Relaxed structures from a DFT study of interstitial H in amorphous Ga-Zn oxide (Ga:Zn = 1:1)

They can include metastable forms and reference structures, such as a clean host or a free molecule. Learned potentials proposed many of the starting structures, and made any amorphous part.

A periodic cell (Ga36HO90Zn36, charge +1), relaxed in r2SCAN:
163
Lattice="12.6629 0 0 0 12.6629 0 0 0 12.6629" pbc="T T T"
Ga 1.201 5.228 0.132
Zn 4.198 6.624 0.051
O 12.027 12.068 0.08
O 0.987 7.031 0.214
Ga 0.588 10.708 0.347
O 6.525 1.534 0.419
Zn 7.648 12.463 0.406
Zn 2.324 0.545 0.476
O 9.253 0.874 0.491
O 3.5 2.106 0.548
Ga 3.644 9.985 0.464
O 2.329 11.247 0.534
Ga 12.309 7.925 1.119
Ga 10.868 0.412 1.176
O 11.892 1.963 1.248
O 7.953 3.776 1.292
O 8.859 6.37 1.434
O 0.409 4.186 1.45
Ga 6.992 6.356 1.547
Ga 9.532 4.586 1.637
Ga 7.732 9.505 1.573
O 0.406 9.508 1.723
O 7.091 11.201 1.737
O 4.176 6.525 2.056
O 6.57 8.142 2.081
O 3.776 9.361 2.149
O 1.411 0.622 2.209
Zn 6.838 2.552 2.222
Ga 3.791 2.249 2.373
O 11.587 6.916 2.418
Ga 0.635 2.36 2.474
O 5.122 3.464 2.469
O 9.343 9.191 2.516
Ga 4.883 8.064 2.824
O 10.488 12.215 2.751
O 4.294 0.504 2.87
Zn 12.268 5.197 3.038
Zn 1.892 9.346 2.971
O 2.328 3.061 3.083
O 10.549 4.234 3.068
Zn 9.818 7.312 3.078
Zn 6.078 12.22 3.109
Ga 4.635 5.09 3.158
O 6.451 5.635 3.179
Ga 2.601 12.596 3.429
O 7.295 1.151 3.543
Ga 10.153 10.524 3.495
Zn 9.089 0.402 3.883
O 2.519 10.849 4.021
O 12.589 2.505 4.207
O 8.902 6.381 4.444
O 1.39 8.116 4.369
Ga 7.537 5.243 4.643
O 4.808 8.267 4.645
O 11.525 10.041 4.609
O 5.956 11.022 4.603
Zn 10.146 3.302 4.721
O 3.718 5.281 4.715
O 8.882 11.248 4.651
O 8.096 3.511 4.778
O 0.622 5.273 4.816
Zn 1.591 3.482 4.858
Zn 4.26 10.236 4.868
O 2.307 0.618 5.109
Zn 2.287 6.546 5.082
Ga 6.995 2.09 5.199
Ga 12.48 8.559 5.162
Zn 12.264 1.039 5.305
O 10.21 1.337 5.329
O 5.287 2.602 5.443
O 11.196 7.275 5.409
Ga 7.471 10.491 5.528
O 7.689 8.64 5.744
Zn 1.791 11.476 5.808
Zn 3.824 1.42 5.867
Ga 6.094 7.675 5.873
Ga 11.96 5.702 6.048
Zn 9.264 7.458 5.989
O 6.486 5.858 6.075
Zn 4.412 4.247 6.197
O 10.763 4.331 6.296
O 0.09 12.189 6.348
O 2.654 3.122 6.421
O 7.611 0.869 6.465
Zn 11.384 10.752 6.481
O 3.308 10.517 6.596
Ga 9.429 0.645 6.883
O 2.52 7.064 6.981
O 12.615 9.203 6.968
O 4.645 0.371 7.325
O 7.151 10.931 7.287
Zn 3.362 8.713 7.391
O 9.99 11.624 7.375
O 5.358 8.222 7.472
Ga 6.436 12.565 7.72
Ga 9.766 4.751 7.774
O 12.255 6.188 7.809
O 9.323 6.578 7.766
O 8.241 3.791 7.873
Zn 6.761 4.986 7.926
Ga 1.806 3.008 8.029
O 5.021 4.062 8.042
Zn 0.552 0.121 8.149
O 0.237 2.093 8.087
Ga 3.731 11.391 8.205
Ga 12.464 7.96 8.307
Zn 5.026 2.149 8.44
Zn 6.602 9.513 8.531
O 9.716 1.312 8.627
Ga 2.266 6.335 8.621
O 1.622 4.633 8.83
O 2.35 12.427 8.83
Zn 5.283 6.965 8.986
O 6.578 1.183 9.092
O 3.148 9.69 9.102
O 5.387 11.25 9.107
Zn 8.101 2.343 9.175
Zn 11.32 2.283 9.216
O 3.153 2.45 9.251
Ga 9.415 7.549 9.316
Zn 10.234 11.919 9.261
O 10.697 4.311 9.404
O 11.08 8.419 9.465
Zn 12.556 5.087 9.589
O 6.811 5.974 9.648
O 1.06 7.395 9.583
O 8.159 8.819 9.592
O 12.099 12.316 9.603
O 3.712 6.206 9.737
Zn 3.922 4.285 9.825
O 5.694 8.513 10.15
Ga 2.79 0.901 10.182
Ga 4.157 9.316 10.54
O 10.12 10.809 10.814
Ga 5.64 11.941 10.794
O 8.216 3.497 10.892
Ga 9.655 4.672 10.932
O 9.303 6.483 10.886
O 4.431 0.651 11.044
Ga 11.363 9.507 10.991
Zn 8.326 10.189 11.032
Zn 6.601 4.735 11.129
Zn 7.056 7.572 11.123
Ga 12.397 0.416 11.201
O 11.465 2.008 11.163
O 5.121 3.555 11.173
Zn 1.495 8.115 11.305
O 7.357 11.82 11.268
O 1.491 0.919 11.439
O 0.211 4.474 11.437
O 0.48 9.804 11.388
O 4.72 10.614 11.789
O 3.362 8.386 12.029
Ga 5.025 2.045 12.167
Zn 8.346 2.434 12.53
Ga 11.909 3.246 12.521
O 3.014 5.069 12.45
O 6.211 6.242 12.515
O 11.075 8.44 12.501
O 8.02 8.85 12.487
H 3.38 4.189 12.639
O 10.356 4.301 12.621
Zn 9.466 7.489 12.61

A periodic cell (Ga36HO90Zn36, charge +1), relaxed in HSE06:
163
Lattice="12.6629 0 0 0 12.6629 0 0 0 12.6629" pbc="T T T"
Ga 1.199 5.224 0.139
Zn 4.2 6.623 0.061
O 12.033 12.069 0.08
O 0.977 7.023 0.212
Ga 0.582 10.702 0.344
O 6.524 1.539 0.411
Zn 7.644 12.465 0.398
Zn 2.337 0.536 0.468
O 9.264 0.856 0.468
O 3.514 2.099 0.538
Ga 3.63 9.977 0.459
O 2.32 11.236 0.529
Ga 12.307 7.921 1.116
Ga 10.868 0.409 1.173
O 11.896 1.956 1.251
O 7.976 3.751 1.302
O 0.404 4.18 1.447
O 8.853 6.361 1.434
Ga 9.534 4.584 1.638
Ga 6.99 6.374 1.552
Ga 7.737 9.509 1.575
O 0.407 9.5 1.714
O 7.098 11.201 1.735
O 4.195 6.531 2.063
O 6.573 8.152 2.087
O 3.77 9.348 2.137
O 1.429 0.623 2.201
Zn 6.825 2.556 2.216
Ga 3.787 2.252 2.359
O 11.585 6.913 2.411
Ga 0.639 2.346 2.474
O 5.112 3.466 2.476
O 9.342 9.198 2.517
O 10.482 12.212 2.745
Ga 4.886 8.074 2.825
O 4.297 0.51 2.854
Zn 12.262 5.192 3.036
Zn 1.886 9.346 2.977
O 2.326 3.057 3.068
O 10.541 4.237 3.074
Zn 9.818 7.313 3.072
Zn 6.086 12.223 3.11
Ga 4.639 5.094 3.159
O 6.456 5.627 3.17
Ga 2.615 12.596 3.417
O 7.3 1.16 3.547
Ga 10.151 10.527 3.495
Zn 9.09 0.397 3.892
O 2.532 10.853 4.009
O 12.606 2.488 4.202
O 8.889 6.397 4.443
O 1.375 8.12 4.375
Ga 7.533 5.256 4.641
O 4.825 8.279 4.641
O 11.517 10.037 4.608
O 5.961 11.033 4.612
O 8.88 11.243 4.649
Zn 10.12 3.322 4.736
O 3.721 5.287 4.71
Zn 1.591 3.476 4.846
O 8.082 3.525 4.791
O 0.615 5.269 4.822
Zn 4.267 10.242 4.875
O 2.328 0.613 5.092
Zn 2.274 6.543 5.09
Ga 6.998 2.092 5.198
Ga 12.468 8.558 5.169
Zn 12.24 1.037 5.307
O 10.203 1.343 5.335
O 5.292 2.594 5.443
O 11.194 7.271 5.411
Ga 7.471 10.497 5.535
O 7.685 8.652 5.761
Zn 1.803 11.487 5.791
Zn 3.83 1.413 5.87
Ga 6.095 7.686 5.879
Ga 11.958 5.704 6.05
Zn 9.257 7.454 5.997
O 6.494 5.875 6.073
Zn 4.403 4.229 6.187
O 10.759 4.342 6.303
O 0.102 12.192 6.348
O 2.647 3.115 6.418
O 7.615 0.876 6.465
Zn 11.394 10.759 6.478
O 3.309 10.523 6.598
Ga 9.426 0.648 6.888
O 2.512 7.072 6.985
O 12.593 9.192 6.973
O 4.651 0.371 7.33
O 7.152 10.942 7.291
Zn 3.36 8.718 7.395
O 9.998 11.634 7.372
O 5.354 8.225 7.474
Ga 6.438 12.572 7.718
Ga 9.777 4.758 7.787
O 12.253 6.188 7.806
O 9.329 6.58 7.777
O 8.254 3.805 7.888
Zn 6.766 4.984 7.92
Ga 1.808 3.008 8.027
O 5.028 4.057 8.031
O 0.246 2.092 8.092
Zn 0.559 0.123 8.153
Ga 3.732 11.39 8.205
Ga 12.449 7.953 8.31
Zn 5.03 2.146 8.439
Zn 6.599 9.514 8.527
O 9.721 1.316 8.624
Ga 2.249 6.332 8.613
O 1.61 4.633 8.809
O 2.361 12.432 8.827
Zn 5.271 6.974 8.998
O 6.588 1.186 9.08
O 3.147 9.695 9.104
O 5.381 11.249 9.107
Zn 8.11 2.347 9.175
Zn 11.328 2.271 9.225
O 3.151 2.453 9.246
Ga 9.407 7.544 9.326
Zn 10.246 11.923 9.259
O 10.701 4.313 9.413
O 11.073 8.403 9.475
Zn 12.56 5.083 9.598
O 6.793 5.973 9.645
O 1.052 7.392 9.577
O 8.149 8.808 9.599
O 12.099 12.341 9.611
O 3.696 6.199 9.717
Zn 3.94 4.286 9.805
Ga 2.798 0.905 10.175
O 5.682 8.52 10.156
Ga 4.15 9.324 10.54
O 10.121 10.792 10.798
Ga 5.63 11.931 10.793
O 8.224 3.499 10.9
Ga 9.662 4.667 10.939
O 9.296 6.472 10.887
O 4.441 0.657 11.03
Ga 11.356 9.493 10.994
Zn 8.329 10.183 11.038
Zn 6.607 4.738 11.132
Zn 7.046 7.577 11.12
Ga 12.409 0.422 11.21
O 11.487 2.013 11.172
O 5.121 3.561 11.174
Zn 1.486 8.108 11.303
O 7.339 11.802 11.272
O 1.505 0.906 11.432
O 0.218 4.471 11.447
O 0.467 9.795 11.393
O 4.697 10.62 11.788
O 3.356 8.389 12.021
Ga 5.031 2.047 12.155
Zn 8.354 2.428 12.536
Ga 11.915 3.248 12.532
O 3.012 5.073 12.479
O 6.216 6.248 12.523
O 11.072 8.429 12.502
O 8.021 8.846 12.495
H 3.381 4.193 12.63
O 10.362 4.301 12.625
Zn 9.461 7.481 12.609

A periodic cell (Ga36HO90Zn36, charge -1), relaxed in r2SCAN:
163
Lattice="12.6629 0 0 0 12.6629 0 0 0 12.6629" pbc="T T T"
Ga 1.258 5.151 0.145
Zn 4.056 6.581 0.092
O 12.049 12.053 0.055
O 0.878 6.961 0.168
Ga 0.588 10.679 0.331
O 6.53 1.52 0.413
Ga 3.622 9.976 0.446
Zn 7.649 12.456 0.372
Zn 2.299 0.534 0.453
O 9.273 0.818 0.51
O 3.531 2.025 0.535
O 2.316 11.242 0.545
Ga 12.267 7.917 1.081
Ga 10.913 0.414 1.154
O 11.921 1.99 1.194
O 8.073 3.622 1.338
O 8.852 6.371 1.389
Ga 6.974 6.413 1.487
Ga 7.727 9.507 1.54
O 0.499 4.236 1.571
Ga 9.569 4.576 1.6
O 0.414 9.479 1.701
O 7.076 11.199 1.699
O 4.084 6.535 2.113
O 6.572 8.168 2.113
O 3.782 9.368 2.134
O 1.408 0.675 2.192
Zn 6.847 2.521 2.219
Ga 3.818 2.245 2.346
Ga 0.671 2.45 2.439
O 5.146 3.463 2.427
O 11.586 6.96 2.441
O 9.335 9.222 2.486
O 10.542 12.223 2.746
Ga 4.868 8.061 2.825
O 4.299 0.5 2.875
Zn 9.789 7.331 3.003
Zn 1.904 9.354 2.955
O 2.391 3.042 3.131
O 10.563 4.285 3.072
Ga 4.623 5.074 3.135
Zn 12.288 5.243 3.058
O 6.446 5.634 3.103
Zn 6.065 12.205 3.094
Ga 2.589 12.65 3.429
O 7.285 1.124 3.541
Ga 10.156 10.535 3.48
Zn 9.091 0.417 3.812
O 2.505 10.886 3.982
O 12.607 2.525 4.178
O 1.411 8.091 4.329
O 8.897 6.411 4.382
Ga 7.544 5.255 4.564
O 4.792 8.272 4.644
O 11.532 10.019 4.572
O 5.966 10.964 4.552
O 8.878 11.27 4.622
Zn 10.138 3.322 4.703
O 8.084 3.515 4.729
O 3.745 5.258 4.719
Zn 1.619 3.446 4.894
O 0.65 5.263 4.852
Zn 4.247 10.262 4.88
O 2.272 0.651 5.112
Zn 2.313 6.524 5.069
Ga 12.492 8.529 5.106
Zn 12.273 1.027 5.223
Ga 6.981 2.098 5.187
O 10.215 1.327 5.267
O 5.268 2.592 5.402
O 11.208 7.259 5.399
Ga 7.473 10.517 5.535
O 7.698 8.666 5.745
Zn 1.773 11.485 5.775
Zn 9.26 7.45 5.945
Ga 6.1 7.696 5.852
Zn 3.812 1.427 5.954
O 6.551 5.901 6.006
Ga 11.975 5.697 6.062
Zn 4.449 4.237 6.21
O 10.776 4.325 6.287
O 0.068 12.205 6.322
O 7.616 0.866 6.432
O 2.661 3.122 6.497
O 3.208 10.417 6.549
Zn 11.427 10.712 6.467
Ga 9.433 0.562 6.788
O 0.003 9.189 6.903
O 2.478 7.022 6.985
O 4.616 0.079 7.053
O 7.132 10.969 7.286
O 9.978 11.54 7.307
Zn 3.346 8.66 7.39
O 5.341 8.169 7.463
O 9.291 6.59 7.721
Ga 6.343 12.622 7.662
O 8.274 3.797 7.807
Ga 9.8 4.768 7.786
O 12.172 6.206 7.83
Zn 6.869 5.076 7.868
O 5.087 4.319 7.995
Zn 0.567 0.153 8.119
Ga 1.845 3.053 8.128
Ga 3.724 11.371 8.113
O 0.282 2.106 8.177
Ga 12.467 7.983 8.275
O 9.771 1.232 8.517
Zn 6.555 9.518 8.507
Ga 2.256 6.318 8.641
O 2.41 12.523 8.735
O 1.526 4.668 8.897
O 6.482 1.281 8.976
Zn 8.152 2.258 9.039
Zn 5.199 2.705 9.005
Zn 5.263 6.832 8.972
O 3.117 9.708 9.064
O 5.36 11.262 9.087
Zn 11.272 2.324 9.181
Ga 9.442 7.606 9.248
Zn 10.255 11.886 9.19
O 11.07 8.593 9.337
O 3.15 2.604 9.436
O 10.654 4.28 9.421
O 12.152 12.159 9.542
O 1.035 7.415 9.56
O 8.132 8.822 9.569
Zn 12.454 5.095 9.651
O 6.891 6.015 9.667
O 3.663 6.23 9.789
Ga 2.832 0.925 10.147
O 5.63 8.495 10.083
Ga 4.095 9.281 10.511
Zn 3.468 4.409 10.554
O 8.366 3.162 10.741
O 9.7 6.54 10.738
O 10.097 10.847 10.799
Ga 5.608 11.905 10.779
O 4.46 0.663 11.02
O 5.253 3.481 10.999
Ga 9.441 4.693 10.968
Ga 11.346 9.537 10.959
Zn 8.316 10.181 10.998
Ga 12.417 0.324 11.118
O 11.444 1.883 11.091
Zn 6.951 7.586 11.117
Zn 6.69 4.753 11.17
O 7.333 11.809 11.239
Zn 1.445 8.06 11.312
O 1.506 0.837 11.383
O 0.468 9.787 11.373
O 0.259 4.351 11.454
O 4.694 10.586 11.761
H 8.082 5.223 11.951
O 3.283 8.413 12.021
Ga 5.044 2.057 12.164
O 2.998 5.052 12.322
Ga 11.846 3.162 12.392
Zn 8.386 2.384 12.483
O 6.037 6.373 12.549
Zn 9.453 7.428 12.472
O 11.02 8.508 12.501
O 7.997 8.82 12.454
O 10.376 4.282 12.586

A periodic cell (Ga36HO90Zn36, charge -1), relaxed in HSE06:
163
Lattice="12.6629 0 0 0 12.6629 0 0 0 12.6629" pbc="T T T"
Ga 1.257 5.152 0.145
Zn 4.055 6.581 0.102
O 12.055 12.054 0.056
O 0.878 6.959 0.167
Ga 0.584 10.675 0.328
Zn 2.314 0.525 0.447
O 6.533 1.52 0.405
Ga 3.61 9.967 0.44
Zn 7.646 12.453 0.366
O 9.286 0.794 0.478
O 3.547 2.017 0.526
O 2.309 11.23 0.54
Ga 12.271 7.914 1.079
Ga 10.912 0.41 1.151
O 11.921 1.982 1.197
O 8.106 3.584 1.352
O 8.844 6.361 1.396
Ga 6.97 6.424 1.487
Ga 7.73 9.506 1.543
O 0.495 4.223 1.557
Ga 9.57 4.574 1.601
O 0.415 9.474 1.692
O 7.083 11.195 1.7
O 4.096 6.537 2.119
O 6.572 8.172 2.116
O 3.775 9.352 2.121
O 1.427 0.677 2.184
Zn 6.836 2.522 2.21
Ga 3.816 2.248 2.333
Ga 0.675 2.438 2.438
O 5.138 3.465 2.431
O 11.586 6.952 2.426
O 9.334 9.225 2.488
O 10.533 12.221 2.74
Ga 4.87 8.065 2.823
O 4.302 0.505 2.858
Zn 12.286 5.234 3.049
Zn 9.794 7.327 3.001
Zn 1.898 9.354 2.96
O 2.392 3.042 3.115
O 10.557 4.288 3.076
Ga 4.627 5.076 3.137
O 6.449 5.627 3.094
Zn 6.072 12.207 3.096
Ga 2.603 12.65 3.418
O 7.289 1.132 3.544
Ga 10.152 10.537 3.479
Zn 9.091 0.41 3.825
O 2.517 10.889 3.97
O 12.626 2.51 4.173
O 1.396 8.098 4.337
O 8.886 6.424 4.382
Ga 7.537 5.269 4.562
O 4.809 8.283 4.637
O 11.525 10.019 4.569
O 5.968 10.98 4.565
O 8.876 11.263 4.621
Zn 10.11 3.345 4.716
O 8.069 3.53 4.74
O 3.745 5.263 4.715
Zn 1.622 3.441 4.883
O 0.643 5.261 4.853
Zn 4.252 10.263 4.883
O 2.296 0.647 5.095
Zn 2.299 6.521 5.079
Ga 12.48 8.533 5.114
Zn 12.247 1.029 5.225
Ga 6.983 2.1 5.183
O 10.207 1.335 5.274
O 5.272 2.585 5.396
O 11.204 7.26 5.395
Ga 7.472 10.525 5.541
O 7.692 8.679 5.758
Zn 1.789 11.499 5.761
Ga 6.101 7.707 5.857
Zn 3.821 1.421 5.954
O 6.558 5.919 6.004
Zn 9.251 7.448 5.952
Ga 11.97 5.702 6.057
Zn 4.441 4.22 6.203
O 10.772 4.338 6.293
O 0.083 12.212 6.32
O 7.62 0.877 6.431
O 2.654 3.113 6.495
Zn 11.435 10.727 6.457
O 3.214 10.427 6.552
Ga 9.431 0.572 6.798
O 12.641 9.182 6.909
O 2.477 7.03 6.988
O 4.62 0.085 7.071
O 7.135 10.984 7.288
O 9.989 11.557 7.305
Zn 3.345 8.669 7.394
O 5.338 8.174 7.464
O 9.302 6.595 7.729
Ga 6.347 12.632 7.659
O 8.289 3.809 7.819
Ga 9.809 4.777 7.797
O 12.177 6.208 7.819
Zn 6.87 5.068 7.862
O 5.097 4.306 7.98
Zn 0.571 0.155 8.126
Ga 1.844 3.051 8.125
Ga 3.726 11.373 8.117
O 0.287 2.105 8.182
Ga 12.455 7.977 8.277
O 9.775 1.239 8.519
Zn 6.553 9.521 8.504
Ga 2.24 6.314 8.632
O 2.416 12.523 8.738
O 1.514 4.666 8.877
O 6.491 1.287 8.967
Zn 8.159 2.266 9.042
Zn 5.193 2.703 9.007
Zn 5.252 6.84 8.981
O 3.117 9.712 9.067
O 5.355 11.252 9.09
Zn 11.278 2.323 9.193
Zn 10.265 11.893 9.191
Ga 9.43 7.603 9.257
O 3.143 2.604 9.435
O 10.659 4.289 9.428
O 11.066 8.567 9.354
O 1.028 7.411 9.554
O 8.125 8.821 9.568
O 12.153 12.179 9.554
Zn 12.459 5.094 9.655
O 6.876 6.013 9.662
O 3.649 6.217 9.768
Ga 2.836 0.926 10.144
O 5.622 8.495 10.09
Ga 4.096 9.29 10.51
Zn 3.474 4.411 10.559
O 8.377 3.165 10.746
O 9.654 6.535 10.745
O 10.098 10.829 10.786
Ga 5.601 11.894 10.777
O 4.467 0.662 11.007
O 5.253 3.476 10.999
Ga 9.446 4.688 10.979
Ga 11.34 9.524 10.963
Zn 8.317 10.173 11.004
Ga 12.427 0.333 11.128
O 11.468 1.895 11.103
Zn 6.946 7.583 11.114
Zn 6.69 4.755 11.165
O 7.317 11.791 11.244
Zn 1.44 8.059 11.307
O 1.518 0.827 11.38
O 0.456 9.78 11.378
O 0.259 4.357 11.462
O 4.677 10.589 11.762
H 8.077 5.204 11.986
O 3.28 8.417 12.009
Ga 5.052 2.049 12.153
O 2.993 5.058 12.322
Ga 11.856 3.17 12.409
Zn 8.399 2.375 12.485
Zn 9.451 7.424 12.485
O 11.024 8.493 12.5
O 7.998 8.816 12.463
O 10.384 4.286 12.592
O 6.036 6.381 12.555

A periodic cell (Ga36HO90Zn36, charge +1), relaxed in r2SCAN:
163
Lattice="12.6629 0 0 0 12.6629 0 0 0 12.6629" pbc="T T T"
O 12.031 12.054 0.057
Ga 1.293 5.164 0.173
O 0.961 6.968 0.188
O 6.568 1.549 0.349
Ga 0.615 10.709 0.327
O 3.517 2.192 0.448
Ga 3.624 9.97 0.435
Zn 7.707 12.477 0.369
Zn 2.319 0.605 0.492
O 9.293 0.913 0.519
H 3.226 3.124 0.478
O 2.349 11.279 0.517
Ga 12.321 7.903 1.094
Ga 10.932 0.448 1.168
O 11.971 2.004 1.195
O 7.973 3.803 1.235
Ga 7 6.351 1.442
O 8.872 6.379 1.371
Ga 7.74 9.499 1.517
O 0.617 4.207 1.619
Ga 9.557 4.601 1.596
O 0.441 9.484 1.685
O 7.127 11.204 1.683
O 4.136 6.543 1.975
O 6.567 8.136 1.991
Zn 6.845 2.567 2.116
O 3.779 9.369 2.125
O 1.398 0.639 2.186
O 5.109 3.453 2.362
O 11.588 6.905 2.399
Ga 0.751 2.415 2.468
O 9.344 9.209 2.481
O 10.53 12.24 2.74
O 4.323 0.442 2.846
Ga 4.89 8.06 2.762
O 10.54 4.236 3.048
Ga 4.617 5.102 3.025
Zn 12.283 5.194 3.043
Zn 9.818 7.329 3.024
Zn 1.907 9.317 2.956
O 6.434 5.654 3.074
Zn 6.096 12.151 3.065
Ga 4.126 2.235 3.289
O 2.465 2.968 3.274
Ga 2.594 12.589 3.38
O 7.274 1.148 3.451
Ga 10.144 10.543 3.473
Zn 9.078 0.428 3.798
O 2.5 10.848 3.98
O 12.587 2.489 4.158
O 8.905 6.385 4.382
O 1.392 8.096 4.359
Ga 7.505 5.283 4.548
O 3.753 5.277 4.628
O 4.816 8.272 4.584
O 11.507 10.029 4.588
O 5.962 10.99 4.579
O 8.863 11.29 4.605
Zn 10.052 3.34 4.701
O 7.97 3.521 4.742
O 0.643 5.249 4.835
Zn 1.513 3.423 4.937
Zn 4.247 10.246 4.852
O 5.055 2.419 5.013
O 2.305 0.615 5.068
Ga 6.894 2.059 5.09
Zn 2.296 6.514 5.051
Ga 12.476 8.551 5.138
Zn 12.19 1.009 5.209
O 10.148 1.367 5.274
O 11.2 7.26 5.385
Ga 7.478 10.536 5.541
O 7.711 8.684 5.737
Ga 6.104 7.728 5.824
Zn 1.766 11.473 5.757
Zn 9.257 7.456 5.941
Ga 11.966 5.697 6.032
O 6.529 5.929 5.994
Zn 3.682 1.385 6.133
Zn 4.357 4.238 6.104
O 10.76 4.33 6.258
O 0.064 12.207 6.304
O 7.518 0.942 6.433
O 2.632 3.108 6.495
Zn 11.38 10.75 6.459
O 3.238 10.456 6.555
Ga 9.357 0.655 6.816
O 12.601 9.189 6.947
O 2.547 6.995 6.97
O 4.602 0.185 7.23
O 7.148 11.005 7.292
O 9.958 11.639 7.3
O 5.354 8.226 7.433
Zn 3.353 8.675 7.354
O 9.358 6.596 7.728
Ga 6.358 12.629 7.733
O 5.177 4.03 7.755
Ga 9.817 4.776 7.766
Zn 6.83 5.029 7.794
O 12.274 6.156 7.797
O 8.303 3.814 7.858
Zn 0.566 0.145 8.097
O 0.27 2.117 8.125
Ga 1.84 3.031 8.143
Ga 3.719 11.348 8.162
Ga 12.465 7.938 8.286
Zn 6.578 9.541 8.498
O 9.701 1.303 8.561
Ga 2.312 6.326 8.636
O 2.363 12.443 8.794
Zn 5.287 6.912 8.929
Zn 5.145 2.568 8.959
O 1.656 4.64 8.988
O 6.54 1.241 9.097
Zn 8.112 2.353 9.119
O 3.144 9.664 9.069
O 5.372 11.248 9.115
Zn 11.3 2.274 9.159
Zn 10.236 11.909 9.186
Ga 9.408 7.571 9.276
O 3.14 2.502 9.403
O 10.734 4.322 9.406
O 11.088 8.415 9.444
O 8.155 8.843 9.542
O 12.113 12.268 9.534
Zn 12.561 5.123 9.648
O 6.867 5.987 9.55
O 1.052 7.359 9.574
O 3.744 6.181 9.761
O 5.682 8.485 10.089
Ga 2.808 0.858 10.187
Zn 3.399 4.355 10.489
Ga 4.146 9.269 10.513
O 8.22 3.503 10.848
O 9.312 6.497 10.845
O 10.134 10.82 10.762
Ga 5.633 11.893 10.812
O 5.196 3.43 10.899
Ga 9.642 4.689 10.899
Zn 6.581 4.753 11.002
Ga 11.38 9.519 10.961
Zn 8.34 10.199 10.982
Ga 12.4 0.351 11.142
O 4.421 0.599 11.111
O 11.421 1.924 11.092
Zn 7.048 7.58 11.073
O 7.366 11.823 11.248
Zn 1.473 8.081 11.306
O 1.484 0.883 11.428
O 0.499 9.805 11.365
O 0.257 4.394 11.489
O 4.742 10.549 11.778
O 3.33 8.374 12.002
Ga 5.077 2.057 12.115
O 3.04 4.925 12.339
Ga 11.88 3.162 12.408
O 6.197 6.204 12.426
O 8.031 8.85 12.431
Zn 8.398 2.452 12.481
O 11.094 8.455 12.477
O 10.373 4.279 12.575
Zn 4.116 6.526 12.633
Zn 9.485 7.506 12.558
